Relaxed structures from a DFT study of Re on Sc's site in Al3Sc (Pm-3m)

They can include metastable forms and reference structures, such as a clean host or a free molecule. Learned potentials proposed many of the starting structures, and made any amorphous part.

A periodic cell (Al81ReSc26), relaxed in r2SCAN:
108
Lattice="12.259 0 0 0 12.259 0 0 0 12.259" pbc="T T T"
Re 0 0 0
Sc 4.106 0 0
Sc 8.153 0 0
Al 1.994 1.994 0
Al 6.13 2.041 0
Al 10.265 1.994 0
Sc 0 4.106 0
Sc 4.081 4.081 0
Sc 8.178 4.081 0
Al 2.041 6.13 0
Al 6.13 6.13 0
Al 10.218 6.13 0
Sc 0 8.153 0
Sc 4.081 8.178 0
Sc 8.178 8.178 0
Al 6.13 10.218 0
Al 1.994 10.265 0
Al 10.265 10.265 0
Al 1.994 0 1.994
Al 6.13 0 2.041
Al 10.265 0 1.994
Al 0 1.994 1.994
Al 4.065 2.034 2.034
Al 8.194 2.034 2.034
Al 2.034 4.065 2.034
Al 6.13 4.091 2.039
Al 10.225 4.065 2.034
Al 0 6.13 2.041
Al 4.091 6.13 2.039
Al 8.168 6.13 2.039
Al 2.034 8.194 2.034
Al 6.13 8.168 2.039
Al 10.225 8.194 2.034
Al 4.065 10.225 2.034
Al 8.194 10.225 2.034
Al 0 10.265 1.994
Sc 0 0 4.106
Sc 4.081 0 4.081
Sc 8.178 0 4.081
Al 2.034 2.034 4.065
Al 6.13 2.039 4.091
Al 10.225 2.034 4.065
Sc 0 4.081 4.081
Sc 4.077 4.077 4.077
Sc 8.182 4.077 4.077
Al 2.039 6.13 4.091
Al 6.13 6.13 4.076
Al 10.22 6.13 4.091
Sc 0 8.178 4.081
Sc 4.077 8.182 4.077
Sc 8.182 8.182 4.077
Al 2.034 10.225 4.065
Al 6.13 10.22 4.091
Al 10.225 10.225 4.065
Al 2.041 0 6.13
Al 6.13 0 6.13
Al 10.218 0 6.13
Al 0 2.041 6.13
Al 4.091 2.039 6.13
Al 8.168 2.039 6.13
Al 2.039 4.091 6.13
Al 6.13 4.076 6.13
Al 10.22 4.091 6.13
Al 0 6.13 6.13
Al 4.076 6.13 6.13
Al 8.183 6.13 6.13
Al 2.039 8.168 6.13
Al 6.13 8.183 6.13
Al 10.22 8.168 6.13
Al 0 10.218 6.13
Al 4.091 10.22 6.13
Al 8.168 10.22 6.13
Sc 0 0 8.153
Sc 4.081 0 8.178
Sc 8.178 0 8.178
Al 2.034 2.034 8.194
Al 6.13 2.039 8.168
Al 10.225 2.034 8.194
Sc 0 4.081 8.178
Sc 4.077 4.077 8.182
Sc 8.182 4.077 8.182
Al 2.039 6.13 8.168
Al 6.13 6.13 8.183
Al 10.22 6.13 8.168
Sc 0 8.178 8.178
Sc 4.077 8.182 8.182
Sc 8.182 8.182 8.182
Al 2.034 10.225 8.194
Al 6.13 10.22 8.168
Al 10.225 10.225 8.194
Al 6.13 0 10.218
Al 4.065 2.034 10.225
Al 8.194 2.034 10.225
Al 2.034 4.065 10.225
Al 6.13 4.091 10.22
Al 10.225 4.065 10.225
Al 0 6.13 10.218
Al 4.091 6.13 10.22
Al 8.168 6.13 10.22
Al 2.034 8.194 10.225
Al 6.13 8.168 10.22
Al 10.225 8.194 10.225
Al 4.065 10.225 10.225
Al 8.194 10.225 10.225
Al 1.994 0 10.265
Al 10.265 0 10.265
Al 0 1.994 10.265
Al 0 10.265 10.265
